Relaxed structures from a DFT study of CH3OH adsorbed on Mo/N-terminated β-Mo2N(001)

They can include metastable forms and reference structures, such as a clean host or a free molecule. Learned potentials proposed many of the starting structures, and made any amorphous part.

A slab (CH4Mo72N36O), relaxed in rev-vdW-DF2 with the first 72 atoms held:
114
Lattice="12.0037 0 0 -3.0009 9.0027 0 0 0 27.5" pbc="T T F"
Mo 1.511 1.5 6
Mo 7.512 1.5 6
Mo -1.49 4.501 6
Mo 4.511 4.501 6
Mo 1.51 7.502 6
Mo 7.512 7.502 6
N 0.01 0 6.094
N 6.012 0 6.094
N 3.011 3.001 6.094
N 9.013 3.001 6.094
N 0.01 6.002 6.094
N 6.012 6.002 6.094
Mo 4.511 1.5 6.189
Mo 10.513 1.5 6.189
Mo 1.511 4.501 6.189
Mo 7.512 4.501 6.189
Mo -1.49 7.502 6.189
Mo 4.511 7.502 6.189
Mo 3.011 0 7.997
Mo 9.013 0 7.997
Mo 0.01 3.001 7.997
Mo 6.012 3.001 7.997
Mo 3.011 6.002 7.997
Mo 9.013 6.002 7.997
N 1.511 1.5 8.091
N 7.512 1.5 8.091
N -1.49 4.501 8.091
N 4.511 4.501 8.091
N 1.51 7.502 8.091
N 7.512 7.502 8.091
Mo 0.01 0 8.185
Mo 6.012 0 8.185
Mo 3.011 3.001 8.185
Mo 9.013 3.001 8.185
Mo 0.01 6.002 8.185
Mo 6.012 6.002 8.185
Mo 4.511 1.5 9.993
Mo 10.513 1.5 9.993
Mo 1.511 4.501 9.993
Mo 7.512 4.501 9.993
Mo -1.49 7.502 9.993
Mo 4.511 7.502 9.993
N 3.011 0 10.088
N 9.013 0 10.088
N 0.01 3.001 10.088
N 6.012 3.001 10.088
N 3.011 6.002 10.088
N 9.013 6.002 10.088
Mo 1.511 1.5 10.182
Mo 7.512 1.5 10.182
Mo -1.49 4.501 10.182
Mo 4.511 4.501 10.182
Mo 1.51 7.502 10.182
Mo 7.512 7.502 10.182
Mo 0.01 0 11.99
Mo 6.012 0 11.99
Mo 3.011 3.001 11.99
Mo 9.013 3.001 11.99
Mo 0.01 6.002 11.99
Mo 6.012 6.002 11.99
N 4.511 1.5 12.084
N 10.513 1.5 12.084
N 1.511 4.501 12.084
N 7.512 4.501 12.084
N -1.49 7.502 12.084
N 4.511 7.502 12.084
Mo 3.011 0 12.178
Mo 9.013 0 12.178
Mo 0.01 3.001 12.178
Mo 6.012 3.001 12.178
Mo 3.011 6.002 12.178
Mo 9.013 6.002 12.178
N 3.013 9 14.029
N 0.009 0.001 14.06
Mo 7.502 1.49 14.143
N 3.014 2.999 14.066
N 9.013 3.001 14.06
N 0.009 6.003 14.061
N 6.01 6.003 14.063
Mo 1.523 7.512 14.15
Mo 1.512 1.505 14.157
Mo -1.492 4.503 14.166
Mo 4.51 4.5 14.163
Mo 7.51 7.502 14.163
Mo 4.518 1.493 14.274
Mo 10.51 1.498 14.262
Mo 1.511 4.504 14.264
Mo 7.512 4.502 14.264
Mo -1.492 7.503 14.26
Mo 4.506 7.51 14.277
Mo 9.023 0.009 15.978
Mo 0.013 2.998 15.98
Mo 6.018 3.014 15.976
Mo 3.002 5.984 15.976
Mo 9.009 6.008 15.981
Mo -0.009 8.996 15.977
Mo 0.009 0.001 16.058
Mo 6.005 0.009 16.099
Mo 3.018 2.99 16.067
Mo 9.028 3.019 16.058
Mo -0.004 5.987 16.059
Mo 6.012 6.009 16.06
N 1.505 1.502 16.32
N 7.526 1.512 16.275
N -1.491 4.505 16.337
N 4.514 4.503 16.326
N 1.502 7.495 16.284
N 7.513 7.505 16.33
O 5.846 0.214 18.339
H 5.018 0.734 18.425
H 1.948 7.427 19.001
H 3.742 7.523 19.045
C 2.81 8.072 19.228
H 2.772 8.421 20.269

A slab (CH4Mo72N36O), relaxed in rev-vdW-DF2 with the first 72 atoms held:
114
Lattice="12.0037 0 0 -3.0009 9.0027 0 0 0 27.5" pbc="T T F"
Mo 1.511 1.5 6
Mo 7.512 1.5 6
Mo -1.49 4.501 6
Mo 4.511 4.501 6
Mo 1.51 7.502 6
Mo 7.512 7.502 6
N 0.01 0 6.094
N 6.012 0 6.094
N 3.011 3.001 6.094
N 9.013 3.001 6.094
N 0.01 6.002 6.094
N 6.012 6.002 6.094
Mo 4.511 1.5 6.189
Mo 10.513 1.5 6.189
Mo 1.511 4.501 6.189
Mo 7.512 4.501 6.189
Mo -1.49 7.502 6.189
Mo 4.511 7.502 6.189
Mo 3.011 0 7.997
Mo 9.013 0 7.997
Mo 0.01 3.001 7.997
Mo 6.012 3.001 7.997
Mo 3.011 6.002 7.997
Mo 9.013 6.002 7.997
N 1.511 1.5 8.091
N 7.512 1.5 8.091
N -1.49 4.501 8.091
N 4.511 4.501 8.091
N 1.51 7.502 8.091
N 7.512 7.502 8.091
Mo 0.01 0 8.185
Mo 6.012 0 8.185
Mo 3.011 3.001 8.185
Mo 9.013 3.001 8.185
Mo 0.01 6.002 8.185
Mo 6.012 6.002 8.185
Mo 4.511 1.5 9.993
Mo 10.513 1.5 9.993
Mo 1.511 4.501 9.993
Mo 7.512 4.501 9.993
Mo -1.49 7.502 9.993
Mo 4.511 7.502 9.993
N 3.011 0 10.088
N 9.013 0 10.088
N 0.01 3.001 10.088
N 6.012 3.001 10.088
N 3.011 6.002 10.088
N 9.013 6.002 10.088
Mo 1.511 1.5 10.182
Mo 7.512 1.5 10.182
Mo -1.49 4.501 10.182
Mo 4.511 4.501 10.182
Mo 1.51 7.502 10.182
Mo 7.512 7.502 10.182
Mo 0.01 0 11.99
Mo 6.012 0 11.99
Mo 3.011 3.001 11.99
Mo 9.013 3.001 11.99
Mo 0.01 6.002 11.99
Mo 6.012 6.002 11.99
N 4.511 1.5 12.084
N 10.513 1.5 12.084
N 1.511 4.501 12.084
N 7.512 4.501 12.084
N -1.49 7.502 12.084
N 4.511 7.502 12.084
Mo 3.011 0 12.178
Mo 9.013 0 12.178
Mo 0.01 3.001 12.178
Mo 6.012 3.001 12.178
Mo 3.011 6.002 12.178
Mo 9.013 6.002 12.178
N 6.013 -0.001 14.029
N 0.011 0 14.062
N 3.013 2.999 14.063
N 9.012 3 14.061
N 0.01 6.003 14.064
N 6.01 6.005 14.062
Mo 1.513 1.503 14.162
Mo 7.504 1.49 14.15
Mo -1.493 4.5 14.166
Mo 4.508 4.504 14.156
Mo 1.522 7.514 14.162
Mo 7.51 7.501 14.162
Mo 4.519 1.492 14.276
Mo 10.508 1.496 14.264
Mo 1.514 4.506 14.265
Mo 7.512 4.499 14.264
Mo -1.487 7.504 14.262
Mo 4.505 7.51 14.277
Mo 9.034 0.014 15.975
Mo 0.013 2.997 15.981
Mo 6.021 3.024 15.975
Mo 3.003 5.98 15.976
Mo 9.012 6.009 15.981
Mo -0.01 8.992 15.975
Mo 0.008 -0.001 16.06
Mo 3.012 2.996 16.061
Mo 9.024 3.017 16.063
Mo -0.004 5.986 16.062
Mo 6.016 5.999 16.058
Mo 3.004 8.999 16.096
N 1.509 1.5 16.327
N 7.515 1.507 16.294
N -1.491 4.502 16.334
N 4.51 4.503 16.325
N 1.502 7.49 16.305
N 7.511 7.502 16.327
O 6.12 0.079 18.339
H 6.604 0.911 18.516
H 4.231 0.779 18.942
H 1.511 8.008 19.009
C 1.956 8.991 19.196
H 5.272 0.066 20.245

A slab (CH4Mo72N36O), relaxed in rev-vdW-DF2 with the first 72 atoms held:
114
Lattice="12.0037 0 0 -3.0009 9.0027 0 0 0 27.5" pbc="T T F"
Mo 1.511 1.5 6
Mo 7.512 1.5 6
Mo -1.49 4.501 6
Mo 4.511 4.501 6
Mo 1.51 7.502 6
Mo 7.512 7.502 6
N 0.01 0 6.094
N 6.012 0 6.094
N 3.011 3.001 6.094
N 9.013 3.001 6.094
N 0.01 6.002 6.094
N 6.012 6.002 6.094
Mo 4.511 1.5 6.189
Mo 10.513 1.5 6.189
Mo 1.511 4.501 6.189
Mo 7.512 4.501 6.189
Mo -1.49 7.502 6.189
Mo 4.511 7.502 6.189
Mo 3.011 0 7.997
Mo 9.013 0 7.997
Mo 0.01 3.001 7.997
Mo 6.012 3.001 7.997
Mo 3.011 6.002 7.997
Mo 9.013 6.002 7.997
N 1.511 1.5 8.091
N 7.512 1.5 8.091
N -1.49 4.501 8.091
N 4.511 4.501 8.091
N 1.51 7.502 8.091
N 7.512 7.502 8.091
Mo 0.01 0 8.185
Mo 6.012 0 8.185
Mo 3.011 3.001 8.185
Mo 9.013 3.001 8.185
Mo 0.01 6.002 8.185
Mo 6.012 6.002 8.185
Mo 4.511 1.5 9.993
Mo 10.513 1.5 9.993
Mo 1.511 4.501 9.993
Mo 7.512 4.501 9.993
Mo -1.49 7.502 9.993
Mo 4.511 7.502 9.993
N 3.011 0 10.088
N 9.013 0 10.088
N 0.01 3.001 10.088
N 6.012 3.001 10.088
N 3.011 6.002 10.088
N 9.013 6.002 10.088
Mo 1.511 1.5 10.182
Mo 7.512 1.5 10.182
Mo -1.49 4.501 10.182
Mo 4.511 4.501 10.182
Mo 1.51 7.502 10.182
Mo 7.512 7.502 10.182
Mo 0.01 0 11.99
Mo 6.012 0 11.99
Mo 3.011 3.001 11.99
Mo 9.013 3.001 11.99
Mo 0.01 6.002 11.99
Mo 6.012 6.002 11.99
N 4.511 1.5 12.084
N 10.513 1.5 12.084
N 1.511 4.501 12.084
N 7.512 4.501 12.084
N -1.49 7.502 12.084
N 4.511 7.502 12.084
Mo 3.011 0 12.178
Mo 9.013 0 12.178
Mo 0.01 3.001 12.178
Mo 6.012 3.001 12.178
Mo 3.011 6.002 12.178
Mo 9.013 6.002 12.178
N 9.014 2.999 14.029
N 0.007 0.001 14.063
N 6.012 0.001 14.061
Mo 7.524 1.508 14.15
N 3.009 3.001 14.061
N 0.009 6.001 14.065
N 6.014 6 14.063
Mo 1.507 1.501 14.162
Mo 4.511 4.505 14.157
Mo 10.501 4.49 14.162
Mo 1.511 7.505 14.166
Mo 7.511 7.502 14.162
Mo 4.514 1.503 14.262
Mo 10.507 1.508 14.276
Mo 1.506 4.498 14.263
Mo 7.518 4.491 14.276
Mo -1.49 7.501 14.265
Mo 4.513 7.506 14.265
Mo 3.007 0.004 15.981
Mo 0.03 3.013 15.976
Mo 5.989 2.988 15.976
Mo 3.013 5.996 15.982
Mo 9.02 6.022 15.973
Mo 6.001 8.981 15.974
Mo 0.015 0 16.06
Mo 3.014 3 16.059
Mo 9.016 3.007 16.096
Mo 0.025 6.018 16.062
Mo 6.012 5.997 16.061
Mo 2.997 8.989 16.062
N 1.511 1.502 16.329
N 7.507 1.496 16.293
N -1.48 4.512 16.304
N 4.51 4.503 16.322
N 1.51 7.503 16.335
N 7.513 7.504 16.33
O 8.928 2.897 18.339
H 8.085 2.432 18.515
H 8.272 4.806 18.924
H 10.037 4.479 19.012
C 9.041 4.061 19.191
H 8.942 3.755 20.241

A slab (CH4Mo72N36O), relaxed in rev-vdW-DF2 with the first 72 atoms held:
114
Lattice="12.0037 0 0 -3.0009 9.0027 0 0 0 27.5" pbc="T T F"
Mo 1.511 1.5 6
Mo 7.512 1.5 6
Mo -1.49 4.501 6
Mo 4.511 4.501 6
Mo 1.51 7.502 6
Mo 7.512 7.502 6
N 0.01 0 6.094
N 6.012 0 6.094
N 3.011 3.001 6.094
N 9.013 3.001 6.094
N 0.01 6.002 6.094
N 6.012 6.002 6.094
Mo 4.511 1.5 6.189
Mo 10.513 1.5 6.189
Mo 1.511 4.501 6.189
Mo 7.512 4.501 6.189
Mo -1.49 7.502 6.189
Mo 4.511 7.502 6.189
Mo 3.011 0 7.997
Mo 9.013 0 7.997
Mo 0.01 3.001 7.997
Mo 6.012 3.001 7.997
Mo 3.011 6.002 7.997
Mo 9.013 6.002 7.997
N 1.511 1.5 8.091
N 7.512 1.5 8.091
N -1.49 4.501 8.091
N 4.511 4.501 8.091
N 1.51 7.502 8.091
N 7.512 7.502 8.091
Mo 0.01 0 8.185
Mo 6.012 0 8.185
Mo 3.011 3.001 8.185
Mo 9.013 3.001 8.185
Mo 0.01 6.002 8.185
Mo 6.012 6.002 8.185
Mo 4.511 1.5 9.993
Mo 10.513 1.5 9.993
Mo 1.511 4.501 9.993
Mo 7.512 4.501 9.993
Mo -1.49 7.502 9.993
Mo 4.511 7.502 9.993
N 3.011 0 10.088
N 9.013 0 10.088
N 0.01 3.001 10.088
N 6.012 3.001 10.088
N 3.011 6.002 10.088
N 9.013 6.002 10.088
Mo 1.511 1.5 10.182
Mo 7.512 1.5 10.182
Mo -1.49 4.501 10.182
Mo 4.511 4.501 10.182
Mo 1.51 7.502 10.182
Mo 7.512 7.502 10.182
Mo 0.01 0 11.99
Mo 6.012 0 11.99
Mo 3.011 3.001 11.99
Mo 9.013 3.001 11.99
Mo 0.01 6.002 11.99
Mo 6.012 6.002 11.99
N 4.511 1.5 12.084
N 10.513 1.5 12.084
N 1.511 4.501 12.084
N 7.512 4.501 12.084
N -1.49 7.502 12.084
N 4.511 7.502 12.084
Mo 3.011 0 12.178
Mo 9.013 0 12.178
Mo 0.01 3.001 12.178
Mo 6.012 3.001 12.178
Mo 3.011 6.002 12.178
Mo 9.013 6.002 12.178
N 9.014 2.999 14.029
N 0.008 0.002 14.062
N 6.01 0 14.06
Mo 7.522 1.511 14.145
N 3.011 3.001 14.062
Mo 10.503 4.489 14.149
N 0.01 6.001 14.062
N 6.013 6 14.065
Mo 1.508 1.499 14.163
Mo 4.515 4.504 14.163
Mo 1.509 7.503 14.166
Mo 7.508 7.504 14.157
Mo 4.512 1.503 14.262
Mo 10.505 1.507 14.276
Mo 1.507 4.5 14.262
Mo 7.518 4.493 14.275
Mo -1.489 7.504 14.262
Mo 4.515 7.506 14.265
Mo 3.007 0.005 15.981
Mo 0.025 3.011 15.976
Mo 5.998 2.993 15.978
Mo 3.014 5.998 15.98
Mo 9.017 6.021 15.976
Mo 6.004 8.989 15.979
Mo 0.01 0.004 16.059
Mo 3.007 3.002 16.059
Mo 9.004 3.007 16.099
Mo 0.022 6.02 16.06
Mo 6.021 5.992 16.067
Mo 2.997 8.985 16.057
N 1.511 1.5 16.329
N 7.501 1.488 16.277
N -1.483 4.511 16.283
N 4.509 4.501 16.325
N 1.509 7.503 16.337
N 7.512 7.507 16.321
O 8.809 3.168 18.339
H 8.3 4.001 18.435
H 10.626 4.017 18.986
H 10.477 2.229 19.053
C 9.955 3.178 19.225
H 9.61 3.239 20.267

A slab (CH4Mo72N36O), relaxed in rev-vdW-DF2 with the first 72 atoms held:
114
Lattice="12.0037 0 0 -3.0009 9.0027 0 0 0 27.5" pbc="T T F"
Mo 1.511 1.5 6
Mo 7.512 1.5 6
Mo -1.49 4.501 6
Mo 4.511 4.501 6
Mo 1.51 7.502 6
Mo 7.512 7.502 6
N 0.01 0 6.094
N 6.012 0 6.094
N 3.011 3.001 6.094
N 9.013 3.001 6.094
N 0.01 6.002 6.094
N 6.012 6.002 6.094
Mo 4.511 1.5 6.189
Mo 10.513 1.5 6.189
Mo 1.511 4.501 6.189
Mo 7.512 4.501 6.189
Mo -1.49 7.502 6.189
Mo 4.511 7.502 6.189
Mo 3.011 0 7.997
Mo 9.013 0 7.997
Mo 0.01 3.001 7.997
Mo 6.012 3.001 7.997
Mo 3.011 6.002 7.997
Mo 9.013 6.002 7.997
N 1.511 1.5 8.091
N 7.512 1.5 8.091
N -1.49 4.501 8.091
N 4.511 4.501 8.091
N 1.51 7.502 8.091
N 7.512 7.502 8.091
Mo 0.01 0 8.185
Mo 6.012 0 8.185
Mo 3.011 3.001 8.185
Mo 9.013 3.001 8.185
Mo 0.01 6.002 8.185
Mo 6.012 6.002 8.185
Mo 4.511 1.5 9.993
Mo 10.513 1.5 9.993
Mo 1.511 4.501 9.993
Mo 7.512 4.501 9.993
Mo -1.49 7.502 9.993
Mo 4.511 7.502 9.993
N 3.011 0 10.088
N 9.013 0 10.088
N 0.01 3.001 10.088
N 6.012 3.001 10.088
N 3.011 6.002 10.088
N 9.013 6.002 10.088
Mo 1.511 1.5 10.182
Mo 7.512 1.5 10.182
Mo -1.49 4.501 10.182
Mo 4.511 4.501 10.182
Mo 1.51 7.502 10.182
Mo 7.512 7.502 10.182
Mo 0.01 0 11.99
Mo 6.012 0 11.99
Mo 3.011 3.001 11.99
Mo 9.013 3.001 11.99
Mo 0.01 6.002 11.99
Mo 6.012 6.002 11.99
N 4.511 1.5 12.084
N 10.513 1.5 12.084
N 1.511 4.501 12.084
N 7.512 4.501 12.084
N -1.49 7.502 12.084
N 4.511 7.502 12.084
Mo 3.011 0 12.178
Mo 9.013 0 12.178
Mo 0.01 3.001 12.178
Mo 6.012 3.001 12.178
Mo 3.011 6.002 12.178
Mo 9.013 6.002 12.178
N -2.989 9 14.028
N 6.01 0 14.06
Mo 1.5 1.49 14.144
N 3.011 3.001 14.061
N 9.015 2.999 14.066
N 0.008 6.003 14.063
N 6.011 6.003 14.061
Mo 7.525 7.512 14.15
Mo 7.513 1.505 14.157
Mo -1.492 4.5 14.164
Mo 4.51 4.503 14.166
Mo 1.507 7.502 14.163
Mo 4.507 1.498 14.262
Mo 10.52 1.492 14.275
Mo 1.51 4.501 14.264
Mo 7.513 4.504 14.264
Mo -1.496 7.511 14.277
Mo 4.51 7.502 14.26
Mo 3.022 0.009 15.978
Mo 0.016 3.014 15.976
Mo 6.015 2.998 15.98
Mo 3.007 6.008 15.98
Mo 9.004 5.983 15.976
Mo 5.992 8.996 15.978
Mo 0.003 0.008 16.099
Mo 6.011 0 16.058
Mo 3.027 3.019 16.058
Mo 9.019 2.99 16.067
Mo 0.01 6.008 16.06
Mo 5.997 5.987 16.059
N 1.524 1.511 16.276
N 7.506 1.501 16.32
N -1.489 4.502 16.327
N 4.51 4.504 16.337
N 1.511 7.504 16.329
N 7.503 7.494 16.284
O 11.844 0.203 18.338
H 10.991 0.678 18.434
H 8.071 7.354 18.982
H -2.152 7.58 19.053
C 8.88 8.059 19.224
H 8.801 8.4 20.265
